Relaxed structures: amorphous SiO2/HfO2 with an oxide layer of 75% Ag and 25% Ac

Each slab has the added oxide between SiO2 below and HfO2 above. Learned potentials melted, quenched and relaxed it. DFT then relaxed only its middle, for up to 12 steps.

A slab (Ac2Ag6Hf24O102Si24), relaxed in r2SCAN:
158
Lattice="10.5 0 0 0 10.5 0 0 0 29" pbc="T T F"
O 0.84 8.941 5.269
O 9.098 7.178 5.512
O 3.725 9.862 5.533
O 5.346 7.885 5.589
O 6.382 10.398 5.723
O 1.665 0.791 5.836
O 8.989 4.465 5.774
O 8.192 1.866 5.929
O 2.261 3.598 6.001
O 4.191 5.452 5.965
O 6.791 5.821 5.989
Si 9.937 8.491 6.048
Si 2.143 9.735 5.974
O 8.937 9.77 6.138
Si 5.168 9.394 6.156
Si 8.383 5.905 6.258
Si 7.77 0.373 6.437
Si 5.375 6.476 6.387
Si 1.586 2.216 6.599
Si 9.028 3.075 6.626
O 0.037 2.566 6.804
Si 2.922 4.879 6.793
O 1.899 6.135 7.032
O 2.336 8.826 7.335
O 10.449 7.977 7.503
Si 1.474 7.513 7.811
O 5.347 9.317 7.785
O 8.534 5.994 7.884
O 7.542 0.557 8.033
O 2.355 1.893 7.985
O 5.153 6.781 7.984
O 8.458 3.424 8.124
O 3.437 4.273 8.223
Si 5.214 8.133 8.9
Si 2.932 2.97 9.038
Si 8.52 4.809 8.994
O 1.641 7.161 9.371
O 9.578 0.467 9.586
Si 7.964 0.841 9.59
O 9.875 4.828 9.898
O 6.44 7.782 9.851
O 4.052 8.523 9.924
O 4.057 2.253 9.975
O 1.707 3.356 10.017
O 7.366 5.339 10.046
O 7.782 2.256 10.258
O 0.658 9.224 10.572
O 7.291 10.174 10.585
Si 7.166 6.765 10.841
Si 1.253 7.747 10.818
Si 10.365 0.076 10.919
O 3.192 0.052 11.277
O 8.41 7.787 11.26
Si 10.183 5.163 11.446
Si 3.676 9.013 11.427
O 0.589 1.398 11.526
Si 3.905 1.506 11.457
Si 1.425 2.79 11.497
Ag 6.415 3.227 11.506
O 0.404 6.608 11.597
O 2.468 8.003 11.831
Si 7.984 9.323 11.768
O 9.369 10.129 12.147
O 5.275 1.357 12.186
O 2.82 2.482 12.245
O 0.564 3.982 12.18
O 6.358 6.447 12.229
O 8.848 5.258 12.305
O 4.706 8.796 12.618
O 7.292 9.062 13.2
Ag 9.578 2.294 13.497
O 5.619 3.984 13.576
Hf 7.368 4.968 13.576
Ag 9.456 7.637 13.654
Ag 6.348 1.179 13.917
Hf 5.817 7.782 13.877
O 8.585 4.017 14.816
O 7.192 6.479 14.759
O 4.38 6.465 14.904
Hf 4.466 4.469 15.075
O 0.728 1.873 15.253
O 3.053 3.204 15.624
Ag 2.1 6.525 15.612
O 10.196 6.992 15.644
O 5.995 8.791 15.674
O 7.157 0.865 15.838
Ag 9.364 1.17 15.947
O 0.82 4.496 15.888
Si 1.499 3.014 16.057
Hf 9.443 5.058 16.248
Si 6.894 9.89 16.417
O 5.758 4.445 16.496
O 8.324 9.326 17.025
Hf 9.896 8.002 17.344
O 9.172 3.499 17.531
O 8.235 6.321 17.474
Ac 5.6 6.672 17.538
O 0.807 9.389 17.488
O 1.442 2.699 17.718
O 3.235 6.071 17.769
O 6.18 10.113 17.866
Ac 6.675 2.869 18.243
O 0.163 6.265 18.237
O 3.598 8.686 18.683
O 4.472 3.458 18.837
O 8.941 1.126 18.978
Hf 1.908 9.815 19.036
O 3.523 0.76 19.062
Hf 10.2 2.724 19.084
Hf 1.951 6.243 19.152
Hf 2.851 2.692 19.287
O 9.065 8.186 19.301
Hf 7.973 9.885 19.261
O 6.831 5.039 19.454
Hf 8.636 5.997 19.481
Hf 4.946 9.879 19.459
O 1.112 1.163 19.8
O 1.6 4.355 19.782
O 6.365 8.353 19.762
O 6.405 0.85 19.883
O 1.335 8.08 19.862
O 9.518 4.359 19.968
O 2.615 2.809 21.43
O 7.864 2.82 21.421
O 2.617 6.315 21.428
O 7.867 6.306 21.421
O 2.613 9.811 21.429
O 7.862 9.808 21.421
O 0.09 2.813 21.616
O 5.337 2.813 21.616
O 0.093 6.314 21.621
O 5.34 6.312 21.614
O 0.087 9.813 21.615
O 5.336 9.813 21.617
Hf 1.207 1.063 21.912
Hf 6.453 1.063 21.904
Hf 1.21 4.563 21.912
Hf 6.461 4.563 21.907
Hf 1.209 8.064 21.914
Hf 6.456 8.063 21.904
Hf 3.875 2.811 23.012
Hf 9.122 2.812 23.005
Hf 3.877 6.311 23.01
Hf 9.122 6.31 23.007
Hf 3.872 9.811 23.012
Hf 9.12 9.811 23.005
O 2.581 1.061 23.383
O 5.023 1.062 23.436
O 7.83 1.064 23.369
O 10.27 1.062 23.433
O 2.586 4.564 23.382
O 5.028 4.562 23.434
O 7.833 4.565 23.382
O 10.275 4.561 23.436
O 2.583 8.064 23.385
O 5.026 8.061 23.433
O 7.831 8.06 23.373
O 10.272 8.064 23.437

A slab (Ac2Ag6Hf24O102Si24), relaxed in r2SCAN:
158
Lattice="10.5 0 0 0 10.5 0 0 0 29" pbc="T T F"
O 9.739 0.756 5.224
O 1.187 9.284 5.353
O 8.251 6.157 5.635
O 9.006 8.667 5.551
O 8.738 3.546 5.65
Si 10.173 9.781 5.81
O 2.245 6.961 6.01
O 3.973 8.956 5.953
O 6.047 0.08 6.069
Si 9.345 2.083 6.134
O 5.645 2.652 6.16
O 3.972 4.904 6.159
O 6.487 8.022 6.222
Si 2.411 8.58 6.225
Si 8.047 7.609 6.348
Si 8.325 4.835 6.572
Si 5.438 9.182 6.628
O 3.032 2.526 6.678
O 0.265 2.458 6.8
Si 4.377 3.445 6.792
Si 6.451 1.424 6.872
Si 2.793 5.747 6.939
O 8.058 1.578 6.995
Si 1.647 2.975 7.433
O 1.712 4.614 7.41
O 6.914 4.845 7.419
O 10.213 9.863 7.431
O 9.506 5.06 7.685
O 2.159 9.079 7.761
O 8.411 7.379 7.957
O 3.34 6.514 8.251
O 5.422 9.258 8.271
O 5.941 1.275 8.405
O 4.755 3.789 8.352
O 0.404 7.352 8.354
Si 0.667 8.96 8.375
Si 9.608 6.411 8.583
Si 6.05 4.673 8.8
O 1.731 2.239 8.862
O 5.603 6.113 9.4
Si 5.615 10.476 9.355
Si 4.002 6.3 9.715
O 6.953 3.799 9.798
O 0.422 9.412 9.88
O 0.246 4.078 10.091
O 4.243 0.185 10.248
O 9.332 6.178 10.152
Si 1.063 2.711 10.266
O 6.887 10.212 10.353
O 10.472 1.553 10.494
O 3.451 7.535 10.594
O 3.771 4.995 10.715
Si 0.272 0.068 10.994
Si 9.862 4.968 11.129
Si 7.198 3.493 11.359
O 1.793 0.002 11.649
O 7.424 1.916 11.619
O 1.978 2.79 11.577
Si 3.463 0.01 11.679
Si 7.712 0.287 11.658
O 9.321 10.268 11.677
O 8.6 4.183 11.768
Ag 0.1 7.841 11.859
O 5.969 4.218 12.152
Si 4.483 4.914 12.202
Si 3.442 7.667 12.241
O 0.243 5.542 12.311
O 4.033 9.19 12.412
O 3.836 1.334 12.597
O 4.47 6.461 12.751
Si 2.785 2.582 12.975
O 2.045 7.598 12.995
O 7.198 10.263 13.056
O 3.642 3.944 13.182
Ag 5.467 1.207 14.151
Ag 10.001 5.157 14.174
O 2.011 2.179 14.302
O 9.032 8.47 14.524
Ag 10.29 2.393 14.615
Hf 7.721 9.82 14.993
Ac 0.768 8.211 15.142
O 5.861 9.248 15.117
O 2.768 9.537 15.177
O 7.309 1.364 15.372
Ag 8.056 3.323 15.648
O 10.06 0.434 15.757
Hf 4.294 8.393 15.894
O 9.219 5.196 15.995
O 2.674 6.935 16.282
O 5.525 6.842 16.411
Ac 2.258 0.919 16.591
Ag 6.012 1.063 17.168
O 7.882 9.544 17.339
O 0.819 9.493 17.543
O 4.208 9.625 17.461
Hf 9.553 0.28 17.674
O 0.902 4.435 17.672
O 7.516 4.395 17.759
O 4.231 4.952 17.9
Hf 9.46 5.461 17.894
Hf 2.38 5.913 17.913
Hf 6.119 5.952 17.986
O 0.451 1.585 18.317
O 0.414 6.873 18.295
O 8.347 1.608 18.547
O 8.084 6.866 18.456
O 2.811 2.392 18.609
O 5.722 2.242 19.005
O 2.788 7.472 19.121
O 5.742 7.543 19.148
Hf 7.558 8.699 19.161
Hf 7.507 3.145 19.328
Hf 0.978 3.211 19.254
Hf 4.255 3.515 19.337
Hf 0.972 8.579 19.274
Hf 4.267 8.943 19.335
O 9.518 4.253 19.623
O 9.507 9.519 19.599
O 2.448 4.657 19.84
O 2.477 9.912 19.823
O 6.031 9.943 19.805
O 6.003 4.704 19.855
O 0.725 3.412 21.434
O 4.249 3.413 21.437
O 7.737 3.41 21.44
O 0.739 8.663 21.433
O 4.259 8.664 21.43
O 7.749 8.661 21.435
O 0.74 0.69 21.625
O 4.245 0.692 21.623
O 7.743 0.692 21.632
O 0.742 5.938 21.632
O 4.247 5.939 21.633
O 7.743 5.941 21.638
Hf 2.492 4.832 21.917
Hf 5.995 4.826 21.926
Hf 9.489 4.825 21.923
Hf 2.494 10.081 21.91
Hf 5.995 10.077 21.914
Hf 9.491 10.076 21.916
Hf 0.736 2.163 23.017
Hf 4.241 2.162 23.018
Hf 7.739 2.163 23.025
Hf 0.745 7.415 23.018
Hf 4.25 7.417 23.018
Hf 7.748 7.417 23.025
O 2.49 1.022 23.435
O 5.987 1.017 23.441
O 9.492 1.017 23.443
O 2.484 3.462 23.384
O 5.989 3.46 23.403
O 9.483 3.46 23.401
O 2.496 6.275 23.441
O 5.995 6.271 23.45
O 9.498 6.27 23.447
O 2.5 8.715 23.381
O 6 8.713 23.393
O 9.496 8.712 23.395

A slab (Ac2Ag6Hf24O102Si24), relaxed in r2SCAN:
158
Lattice="10.5 0 0 0 10.5 0 0 0 29" pbc="T T F"
O 8.508 2.124 5.404
O 8 7.351 5.415
O 0.157 7.94 5.372
O 2.84 7.321 5.455
O 0.565 1.267 5.559
O 5.884 2.443 5.644
O 5.411 6.386 5.619
O 2.162 9.77 5.569
O 3.276 1.653 5.775
O 7.429 4.682 5.773
O 9.048 9.944 5.77
Si 9.534 1 6.037
Si 1.643 8.293 5.952
Si 9.2 8.319 6.021
Si 7.337 3.072 6.078
Si 6.974 6.236 6.091
Si 1.981 0.748 6.184
Si 3.934 6.487 6.314
O 3.195 5.057 6.539
Si 4.66 1.943 6.594
O 4.979 0.571 7.409
O 1.437 8.235 7.548
O 9.583 1.3 7.641
O 9.196 7.953 7.624
O 7.467 2.858 7.686
O 4.41 3.12 7.683
O 7.012 6.582 7.692
O 1.915 0.639 7.83
Si 3.121 4.091 7.827
O 4.149 7.168 7.755
O 1.792 3.168 7.959
O 7.395 0.229 8.256
Si 8.22 1.629 8.444
Si 5.835 0.018 8.662
Si 8.152 7.243 8.652
Si 1.863 1.843 8.921
O 5.504 8.996 9.031
O 3.143 4.952 9.142
Si 4.396 7.831 9.18
Si 1.531 8.409 9.194
O 8.785 5.926 9.443
O 3.086 8.682 9.608
O 0.553 1.74 9.801
O 0.595 9.586 9.839
O 5.516 1.064 9.928
O 3.105 1.915 9.934
O 8.358 2.116 9.927
O 7.753 8.235 9.873
Ag 7.033 3.763 10.046
O 1.223 7.056 10.056
O 4.769 6.563 10.169
Si 3.974 5.163 10.477
Si 0.39 0.45 10.717
Si 4.493 2.044 10.723
O 4.772 3.728 10.798
Si 9.157 5.545 11.017
O 0.198 5.042 11.203
Si 1.367 6.158 11.427
Si 7.776 7.946 11.481
O 9.537 0.596 11.554
O 2.849 5.431 11.597
O 9.098 7.027 11.745
O 1.589 0.595 11.829
O 8.113 4.604 11.795
O 6.465 7.217 12.005
O 4.44 1.539 12.273
O 8.033 9.229 12.399
O 1.215 6.881 12.869
Si 9.14 10.286 12.868
O 0.127 9.566 13.295
Si 1.525 10.492 13.306
O 3.114 9.938 13.446
Si 4.489 0.491 13.513
Ag 7.165 5.54 13.548
Ag 5.477 7.783 13.683
O 5.877 10.203 13.679
Ag 9.859 7.245 14.02
Ag 2.877 7.245 14.129
O 8.749 0.513 14.254
O 1.339 0.759 14.721
O 4.191 1.062 15.012
O 8.467 8.718 15.336
O 4.481 8.465 15.472
O 1.321 8.868 15.539
Hf 6.815 9.852 15.515
Hf 10.13 10.102 15.662
Hf 2.987 9.927 15.812
Ag 7.861 6.728 15.989
O 7.116 1.026 16.474
O 10.079 1.138 16.958
Ac 4.782 2.319 17.192
O 2.655 0.81 17.269
O 6.215 6.148 17.325
O 6.232 9.056 17.311
O 9.957 9.085 17.416
O 2.69 3.535 17.523
O 6.843 3.561 17.487
O 3.222 6.179 17.456
Ac 1.086 7.291 17.462
O 10.034 3.536 17.556
O 3.122 8.857 17.579
Hf 8.357 2.283 17.726
Hf 4.765 7.411 17.833
Hf 1.19 2.254 17.912
O 4.804 0.6 18.939
O 8.405 5.861 18.943
O 8.18 0.71 18.963
Hf 6.591 4.932 19.008
Hf 3.098 4.835 19.089
Hf 6.513 9.905 19.149
O 1.131 0.697 19.247
Hf 9.941 4.71 19.24
O 1.172 5.729 19.189
Hf 9.892 9.966 19.18
Hf 2.94 10.127 19.152
O 4.753 3.518 19.433
O 4.829 6.027 19.383
O 1.22 8.693 19.548
O 1.202 3.266 19.638
O 8.303 3.307 19.581
O 4.814 8.634 19.563
O 8.227 8.776 19.636
O 2.998 4.546 21.244
O 9.996 4.547 21.239
O 6.495 4.553 21.242
O 2.998 9.795 21.243
O 6.496 9.802 21.24
O 9.993 9.798 21.24
O 2.995 2.018 21.436
O 6.495 2.025 21.434
O 9.996 2.021 21.436
O 2.995 7.267 21.437
O 6.495 7.275 21.441
O 9.996 7.27 21.431
Hf 1.247 3.135 21.725
Hf 4.745 3.138 21.725
Hf 8.246 3.139 21.723
Hf 1.246 8.384 21.722
Hf 4.744 8.387 21.727
Hf 8.246 8.389 21.723
Hf 2.995 0.548 22.827
Hf 9.994 0.549 22.825
Hf 6.495 0.552 22.824
Hf 2.995 5.798 22.829
Hf 6.495 5.801 22.828
Hf 9.995 5.801 22.823
O 8.244 1.699 23.249
O 1.245 4.505 23.197
O 4.747 4.506 23.2
O 8.246 4.507 23.197
O 1.244 9.754 23.194
O 4.747 9.756 23.201
O 8.246 9.757 23.198
O 1.245 1.696 23.255
O 4.745 1.698 23.251
O 1.243 6.947 23.252
O 4.743 6.947 23.255
O 8.248 6.949 23.25

A slab (Ac2Ag6Hf24O102Si24), relaxed in r2SCAN:
158
Lattice="10.5 0 0 0 10.5 0 0 0 29" pbc="T T F"
O 2.934 7.616 5.191
O 2.021 5.082 5.345
O 2.283 10.496 5.559
O 10.009 3.853 5.71
O 4.697 5.555 5.749
Si 3.159 6.142 5.875
O 1.854 2.555 5.965
O 7.084 4.106 5.966
Si 1.091 3.98 6.143
Si 2.674 8.983 6.073
O 6.705 0.15 6.324
Si 2.622 1.268 6.543
O 4.266 1.364 6.531
O 9.384 10.019 6.52
Si 8.585 3.684 6.557
Si 6.032 5.204 6.639
O 4.204 9.258 6.651
Si 5.177 0.056 6.93
O 8.49 2.088 6.9
O 6.965 6.523 6.893
O 1.292 8.655 6.905
Si 8.154 0.487 7.051
O 9.471 7.399 7.123
Si 10.236 8.835 7.316
O 2.877 6.383 7.462
O 1.141 4.42 7.71
O 8.774 4.814 7.737
Si 8.352 6.4 7.755
O 2.164 1.002 8.103
O 5.543 4.683 8.113
Si 2.068 5.465 8.526
O 5.476 10.496 8.493
O 8.065 0.122 8.629
O 10.206 9.215 8.897
O 8.367 6.771 9.3
O 3.276 4.735 9.362
Si 6.719 10.232 9.482
Si 4.882 4.921 9.57
Si 1.83 1.052 9.713
O 1.215 6.222 9.668
O 6.608 8.662 9.877
O 0.507 1.966 9.999
O 5.125 6.501 10.088
O 1.375 10.057 10.41
Si 10.277 9.543 10.451
O 3.107 1.492 10.61
O 5.606 3.912 10.55
Si 8.901 6.857 10.819
O 6.779 0.535 10.881
Si 6.149 7.472 10.88
O 9.881 8.114 11.114
O 9.322 0.101 11.203
Si 0.901 5.572 11.177
Ag 7.643 3.72 11.334
O 1.246 4.015 11.26
O 9.76 5.588 11.281
Si 0.474 2.624 11.535
O 7.46 6.782 11.557
Si 7.906 0.207 12.037
Ac 2.821 8.525 11.998
O 5.383 8.115 12.184
Si 2.967 1.619 12.306
O 9.58 2.901 12.308
O 1.687 6.41 12.269
O 1.328 1.621 12.436
Ag 5.228 4.412 12.558
O 7.622 9.288 12.74
O 3.563 0.236 12.896
O 3.509 2.902 13.06
O 7.851 1.33 13.152
O 1.093 9.148 13.268
Si 6.35 8.617 13.516
Si 8.843 2.468 13.809
O 7.939 3.743 14.167
Ag 0.998 5.457 14.241
O 6.78 7.342 14.332
O 5.536 9.663 14.361
O 5.046 4.982 14.552
Si 1.378 9.487 14.8
O 1.392 3.405 14.941
Hf 7.054 5.426 14.911
O 9.079 6.247 14.932
O 9.715 1.855 14.975
Hf 4.054 0.247 15.087
O 1.865 0.534 15.07
Hf 3.34 3.595 15.147
Ag 3.84 6.866 15.075
O 2.831 8.807 15.279
O 4.716 2.063 15.409
O 0.152 9.006 15.71
Hf 9.134 7.858 16.121
Hf 0.79 1.849 16.399
Ag 9.873 4.864 16.395
O 3.143 5.125 16.438
O 7.669 9.103 16.641
O 6.967 5.678 16.784
O 2.763 2.469 16.855
O 4.289 10.449 17.064
O 6.559 1.814 17.471
O 9.661 0.843 17.626
O 0.245 3.425 17.606
Hf 7.782 0.304 17.671
O 1.579 0.166 17.779
Hf 4.52 2.053 17.757
O 1.78 7.3 17.846
O 4.401 7.491 17.767
Hf 2.869 9.046 17.8
Ag 7.673 3.778 17.936
O 9.365 7.134 17.877
Hf 3.423 5.785 18.259
O 4.675 4.013 18.596
Ac 6.672 7.336 18.653
Hf 0.403 7.124 19.349
O 7.04 9.993 19.32
Hf 0.352 0.434 19.436
O 10.457 9.013 19.435
O 1.921 5.384 19.529
O 4.308 1.43 19.595
Hf 0.232 3.696 19.581
O 2.938 9.008 19.698
O 1.621 2.147 19.758
O 7.208 5.063 19.816
O 9.441 2.125 19.875
O 9.797 5.479 19.96
O 4.491 6.036 20.401
Hf 5.582 4.173 20.517
Hf 5.597 0.271 20.68
O 6.508 2.375 20.86
O 7.163 7.383 21.02
O 1.564 0.124 21.22
O 5.091 8.816 21.221
O 9.575 0.099 21.343
O 1.199 3.98 21.345
O 1.418 7.24 21.36
Hf 2.776 1.988 21.482
Hf 8.381 1.845 21.634
O 3.824 3.806 21.634
Hf 8.414 5.668 21.599
O 9.461 7.458 21.597
Hf 2.718 5.601 21.659
Hf 3.007 9.024 21.668
O 9.07 3.764 21.839
O 4.002 0.448 21.906
O 7.074 0.261 22.003
Hf 8.077 8.967 22.005
O 6.505 5.18 22.379
Hf 5.632 7.044 22.458
O 3.636 7.191 22.72
Hf 0.383 0.197 22.933
Hf 0.207 3.812 23.039
O 1.595 2.029 23.145
Hf 0.321 7.35 23.058
O 9.591 1.847 23.326
O 1.676 9.076 23.298
O 1.587 5.455 23.368
O 9.611 5.638 23.38
O 6.907 8.171 23.41
O 9.649 9.108 23.483

A slab (Ac2Ag6Hf24O102Si24), relaxed in r2SCAN:
158
Lattice="10.5 0 0 0 10.5 0 0 0 29" pbc="T T F"
O 0.076 7.246 5.216
O 2.615 6.814 5.392
O 7.717 6.801 5.745
O 3.907 4.44 5.796
O 5.443 2.107 5.883
O 6.523 4.466 5.933
O 1.752 9.341 5.858
O 3.986 0.092 6.042
O 5.176 6.732 6.034
Si 1.427 7.761 5.967
Si 9.23 7.217 6.145
Si 3.738 6.014 6.224
O 6.92 10.473 6.228
O 9.103 8.836 6.331
Si 5.208 3.607 6.359
Si 6.545 5.991 6.501
Si 5.449 0.635 6.562
Si 2.524 10.424 6.789
O 1.488 1.186 7.015
Si 8.323 10.082 6.999
O 9.348 0.839 7.201
O 10.342 3.313 7.229
O 9.539 5.99 7.189
O 1.266 7.563 7.584
Si 0.108 1.765 7.71
O 3.376 6.123 7.809
O 5.057 3.62 7.976
Si 10.142 4.735 8.01
O 5.37 0.556 8.181
O 6.45 5.825 8.152
O 2.964 9.984 8.308
O 7.96 9.428 8.425
O 1.083 5.178 8.62
Si 2.001 6.512 8.58
Si 5.653 4.68 9.039
Si 4.172 0.146 9.187
O 9.209 4.422 9.224
O 0.243 1.841 9.28
O 6.888 3.886 9.925
Si 8.361 9.303 9.983
O 3.45 1.357 10.1
O 4.626 5.179 10.132
O 2.104 7.005 10.096
O 9.037 7.825 10.225
O 4.396 9.462 10.3
O 9.331 0.009 10.479
Si 8.396 4.038 10.514
Si 10.115 1.405 10.688
O 7.054 9.416 10.924
O 9.07 2.633 11.139
O 0.98 1.074 11.509
Si 2.596 1.404 11.532
Ag 5.051 3.496 11.478
O 8.589 5.344 11.492
Si 9.088 6.903 11.584
Si 1.816 6.841 11.687
Si 3.89 9.205 11.824
Ag 5.105 6.226 12.002
O 0.196 6.915 12.017
O 2.591 2.863 12.223
O 2.648 8.182 12.206
O 2.555 5.541 12.332
O 3.271 0.13 12.37
O 7.944 7.622 12.549
O 5.215 8.5 12.545
Si 6.869 8.921 12.464
O 5.497 2.021 12.863
Si 2.537 4.149 13.294
Ag 8.128 1.547 13.491
O 7.034 9.976 13.613
Ag 1.407 9.729 13.907
O 3.981 3.931 14.097
O 1.235 4.305 14.174
O 10.057 0.414 14.3
Si 5.11 2.665 14.27
Ag 9.217 8.925 14.497
O 6.542 3.062 14.969
O 4.412 1.586 15.284
O 7.46 7.959 15.547
O 9.087 2.591 15.824
Ac 5.901 9.762 15.968
O 1.91 0.204 16.135
Hf 0.005 0.971 16.192
O 1.254 2.655 16.243
Hf 0.642 4.67 16.192
Si 7.534 2.761 16.267
Ag 1.775 8.27 16.289
O 2.077 5.89 16.442
Hf 3.037 1.863 16.719
O 9.862 6.195 16.898
O 7.114 1.321 16.981
O 9.891 9.395 17.019
O 7.288 4.032 17.207
Hf 8.513 7.645 17.163
O 3.998 8.84 17.313
O 3.64 3.572 17.71
O 7.18 9.259 17.996
O 0.29 4.186 18.162
O 3.857 1.036 18.332
O 0.124 1.053 18.274
Ac 3.659 6.21 18.345
O 7.123 6.551 18.355
O 1.292 7.774 18.602
Hf 0.091 9.472 18.972
Hf 7.291 0.974 19.082
Hf 7.211 4.283 19.133
Hf 0.157 6.14 19.118
Hf 3.819 9.64 19.113
O 9.262 7.836 19.208
O 5.991 2.493 19.323
O 8.523 2.586 19.308
Hf 0.152 2.659 19.469
Hf 3.992 2.896 19.549
O 4.971 7.917 19.593
Hf 6.897 8.09 19.633
O 2.049 2.561 19.792
O 5.267 4.821 19.757
O 8.958 5.126 19.837
O 1.899 5.372 19.808
O 1.942 10.045 19.778
O 5.662 10.329 19.815
O 8.852 10.333 19.837
O 0.187 1.296 21.412
O 3.678 1.296 21.411
O 7.184 1.291 21.409
O 0.19 6.543 21.393
O 3.673 6.544 21.394
O 7.184 6.538 21.39
O 0.185 4.014 21.604
O 3.685 4.015 21.605
O 7.185 4.009 21.595
O 0.188 9.268 21.594
O 3.684 9.268 21.595
O 7.186 9.264 21.588
Hf 1.935 5.131 21.883
Hf 5.436 5.126 21.878
Hf 8.935 5.125 21.878
Hf 1.935 10.387 21.892
Hf 5.436 10.382 21.887
Hf 8.937 10.381 21.887
Hf 0.185 2.544 22.999
Hf 3.685 2.545 22.998
Hf 7.185 2.542 22.995
Hf 0.187 7.791 22.979
Hf 3.684 7.793 22.98
Hf 7.186 7.79 22.974
O 5.434 6.497 23.345
O 8.937 6.494 23.346
O 1.934 1.249 23.374
O 5.436 1.246 23.364
O 8.935 1.244 23.367
O 1.935 3.693 23.417
O 5.438 3.691 23.417
O 8.932 3.689 23.416
O 1.934 6.499 23.358
O 1.936 8.941 23.411
O 5.437 8.937 23.406
O 8.934 8.934 23.404

A slab (Ac2Ag6Hf24O102Si24), relaxed in r2SCAN:
158
Lattice="10.5 0 0 0 10.5 0 0 0 29" pbc="T T F"
O 3.533 9.895 5.298
O 1.272 0.677 5.387
O 3.287 2.171 5.354
O 3.229 7.18 5.647
O 9.991 2.781 5.741
Si 2.821 0.724 5.901
O 2.45 4.68 5.864
O 5.011 3.895 6.041
O 9.232 0.253 6.09
Si 0.002 1.269 6.148
O 7.404 2.807 6.197
Si 3.462 3.5 6.261
Si 3.416 8.642 6.328
Si 2.376 6.126 6.559
Si 8.826 3.444 6.668
O 0.836 6.633 6.721
O 8.62 5.064 6.767
Si 6.089 3.212 7.045
O 1.993 8.897 7.124
O 7.237 9.408 7.215
O 4.726 8.61 7.261
Si 8.752 9.887 7.389
O 3.221 0.674 7.507
O 6.768 6.92 7.461
O 9.786 8.64 7.562
O 0.48 1.343 7.707
Si 0.744 7.982 7.651
O 5.498 1.942 7.867
O 3.233 3.182 7.86
Si 7.53 5.58 7.883
Si 6.188 8.374 7.879
O 6.457 4.384 8.096
O 3.021 6.167 8.073
O 9.069 2.975 8.21
Si 3.953 1.817 8.409
O 8.807 0.345 8.709
Si 9.789 1.639 8.768
O 1.159 7.567 9.21
O 8.225 5.841 9.322
Si 2.61 6.815 9.52
O 6.09 8.688 9.451
O 3.917 1.54 9.966
O 3.707 7.855 10.061
O 10.265 1.773 10.26
O 5.894 6.366 10.56
Si 5.266 7.88 10.605
O 2.436 5.781 10.744
Si 7.552 6.164 10.791
O 8.105 7.586 11.303
Ag 10.318 7.869 11.273
O 0.961 3.818 11.363
Si 3.502 1.859 11.502
Si 0.582 2.261 11.529
O 3.563 3.526 11.621
O 1.944 1.404 11.664
Si 2.305 4.59 11.815
O 7.669 4.907 11.798
Ag 5.717 4.085 11.919
O 5.339 8.537 12.051
O 4.332 1.125 12.607
O 10.181 2.071 12.805
O 0.953 8.481 13.159
O 2.22 4.948 13.365
Ac 7.606 8.864 13.395
Ag 6.185 1.832 13.638
Ag 9.007 4.717 13.628
Ac 3.442 9.234 13.646
O 9.273 6.93 13.703
O 8.235 0.868 13.99
Si 9.624 1.594 14.228
O 3.725 6.894 14.181
Si 0.1 7.638 14.259
O 5.693 9.982 14.311
Si 2.549 5.912 14.679
O 0.13 0.588 14.971
O 1.126 6.649 15.023
O 9.825 3.015 15.117
O 9.879 8.677 15.353
Ag 5.362 6.797 15.881
O 2.912 5.165 16.045
O 6.397 1.587 16.073
O 4.115 8.957 16.149
Si 0.146 9.912 16.081
O 7.106 8.626 16.249
Hf 5.738 10.149 16.237
O 1.667 9.516 16.307
Si 0.109 3.087 16.583
O 1.347 2.07 16.739
O 0.55 4.439 17.371
Ag 7.598 5.549 17.517
O 9.746 10.209 17.463
O 9.329 2.744 17.596
Hf 7.335 2.148 17.685
O 6.337 3.836 17.654
O 4.23 0.301 17.808
Hf 2.891 8.83 17.8
O 4.003 6.949 17.86
O 9.058 7.065 17.904
Hf 8.105 8.805 17.992
O 6.977 0.111 18.066
Hf 2.506 5.409 18.053
O 3.482 3.552 18.161
Hf 2.644 1.682 18.28
O 1.498 7.368 18.307
O 1.746 10.291 18.821
O 6.527 8.538 19.257
O 6.277 2.017 19.448
Hf 10.243 3.669 19.418
Hf 5.157 3.769 19.388
Hf 10.366 6.874 19.43
Hf 5.366 0.133 19.5
Hf 10.433 0.309 19.472
O 1.087 2.119 19.488
Hf 5.179 7.03 19.512
O 1.103 5.205 19.614
O 6.278 5.438 19.622
O 3.949 8.913 19.793
O 9.431 8.918 19.799
O 9.092 1.816 19.922
O 9.097 5.285 19.92
O 3.748 5.404 19.897
O 3.864 1.691 19.958
O 5.021 0.104 21.548
O 5.022 3.602 21.549
O 5.023 7.103 21.545
O 10.273 0.095 21.563
O 10.275 3.596 21.565
O 10.274 7.098 21.566
O 2.494 0.098 21.744
O 2.497 3.602 21.747
O 2.494 7.101 21.742
O 7.746 0.108 21.755
O 7.748 3.604 21.754
O 7.75 7.106 21.754
Hf 3.614 1.851 22.03
Hf 8.865 1.854 22.049
Hf 3.613 5.353 22.029
Hf 8.865 5.354 22.05
Hf 3.613 8.851 22.027
Hf 8.864 8.857 22.048
Hf 1.032 0.097 23.142
Hf 6.273 0.106 23.137
Hf 1.034 3.598 23.144
Hf 6.275 3.605 23.137
Hf 1.033 7.099 23.144
Hf 6.275 7.106 23.134
O 10.242 1.848 23.518
O 4.983 1.858 23.505
O 10.237 5.347 23.523
O 4.982 5.358 23.503
O 4.982 8.856 23.501
O 10.237 8.855 23.521
O 2.184 1.848 23.561
O 7.425 1.858 23.572
O 2.18 5.353 23.562
O 7.422 5.356 23.567
O 2.181 8.846 23.562
O 7.422 8.857 23.567
